Relaxed structures: Fm-3m Ir(100) on Fm-3m TiN(100)

5 cells of Ir(100) on 4 of TiN(100), with [031] along [011]; the film is strained by −1.2% and −1.2% in the plane and +1.0% along its normal. The learned potential PET-MAD placed the film on the substrate, for up to three pairs of terminations. DFT then relaxed up to 6 Å on each side of the interface, with the rest of the substrate held and the rest of the film rigid, and the same atoms of each slab alone.

The interface (Ir35N24Ti24), relaxed in r2SCAN+rVV10:
83
Lattice="5.9858 0 0 0 5.9858 0 0 0 38.4" pbc="T T F"
N 0.001 0 6.9
N 2.994 0 6.9
N 0.001 2.993 6.9
N 2.994 2.993 6.9
Ti 1.496 1.494 7.083
Ti 4.489 1.494 7.083
Ti 1.496 4.487 7.083
Ti 4.489 4.487 7.083
N 1.496 1.495 9.064
N 4.489 1.495 9.064
Ti 2.991 2.991 9.084
Ti 5.984 2.991 9.084
N 1.496 4.488 9.064
N 4.489 4.488 9.064
Ti 2.991 5.984 9.084
Ti 5.984 5.984 9.084
Ti 1.494 1.496 11.164
Ti 4.487 1.496 11.164
N -0.001 2.992 11.193
N 2.992 2.992 11.193
Ti 1.494 4.489 11.164
Ti 4.487 4.489 11.164
N -0.001 5.984 11.193
N 2.992 5.984 11.193
Ti 2.988 0.007 13.296
N 1.495 1.496 13.285
N 4.487 1.496 13.274
Ti 0.001 2.985 13.295
Ti 2.998 2.996 13.296
N 1.494 4.489 13.322
N 4.488 4.489 13.285
Ti 5.977 5.983 13.296
Ti 1.494 1.497 15.422
Ti 4.487 1.496 15.413
N 0.002 2.996 15.446
N 2.988 2.997 15.446
Ti 4.487 4.489 15.422
N 0 5.982 15.446
N 2.986 5.983 15.446
Ti 1.494 4.49 15.466
N 1.494 1.496 17.409
N 4.487 1.497 17.388
N 4.487 4.49 17.409
N 1.494 4.49 17.561
Ti 2.969 0.081 17.733
Ti 0.019 2.913 17.735
Ti 3.071 3.015 17.732
Ti 5.903 5.965 17.734
Ir 1.492 4.496 19.609
Ir 0.288 0.914 20.097
Ir 2.694 2.091 20.097
Ir 5.073 3.292 20.097
Ir 3.896 5.699 20.097
Ir 2.083 0.273 21.926
Ir 4.484 1.503 21.944
Ir 0.899 2.732 21.927
Ir 3.254 3.904 21.926
Ir 5.714 5.088 21.927
Ir 0.296 0.908 23.866
Ir 2.686 2.098 23.866
Ir 5.079 3.3 23.866
Ir 1.491 4.496 23.892
Ir 3.889 5.691 23.866
Ir 2.089 0.306 25.805
Ir 4.484 1.503 25.805
Ir 0.892 2.7 25.805
Ir 3.286 3.897 25.805
Ir 5.681 5.095 25.805
Ir 0.295 0.904 27.753
Ir 2.689 2.101 27.753
Ir 5.083 3.298 27.753
Ir 1.492 4.495 27.753
Ir 3.886 5.692 27.753
Ir 2.093 0.304 29.694
Ir 4.487 1.501 29.694
Ir 0.896 2.698 29.694
Ir 3.29 3.895 29.694
Ir 5.685 5.093 29.694
Ir 0.301 0.902 31.545
Ir 2.695 2.099 31.545
Ir 5.09 3.296 31.545
Ir 1.498 4.493 31.545
Ir 3.892 5.69 31.545

The strained slab of Fm-3m Ir(100) alone (Ir35), relaxed in r2SCAN+rVV10:
35
Lattice="5.9858 0 0 0 5.9858 0 0 0 25.6" pbc="T T F"
Ir 0.297 0.906 7.06
Ir 2.691 2.104 7.061
Ir 5.085 3.301 7.061
Ir 1.494 4.498 7.061
Ir 3.888 5.695 7.061
Ir 2.089 0.309 8.911
Ir 4.483 1.506 8.911
Ir 0.891 2.703 8.911
Ir 3.286 3.901 8.911
Ir 5.68 5.097 8.911
Ir 0.29 0.908 10.854
Ir 2.684 2.106 10.854
Ir 5.079 3.303 10.855
Ir 1.487 4.5 10.855
Ir 3.882 5.697 10.855
Ir 2.085 0.311 12.8
Ir 4.479 1.508 12.8
Ir 0.888 2.705 12.8
Ir 3.282 3.902 12.8
Ir 5.676 5.1 12.8
Ir 0.29 0.909 14.747
Ir 2.684 2.106 14.747
Ir 5.079 3.303 14.747
Ir 1.487 4.5 14.747
Ir 3.881 5.697 14.747
Ir 2.089 0.309 16.689
Ir 4.483 1.506 16.689
Ir 0.891 2.703 16.689
Ir 3.286 3.9 16.689
Ir 5.68 5.098 16.689
Ir 0.296 0.907 18.54
Ir 2.691 2.104 18.54
Ir 5.085 3.301 18.54
Ir 1.494 4.498 18.54
Ir 3.888 5.695 18.54
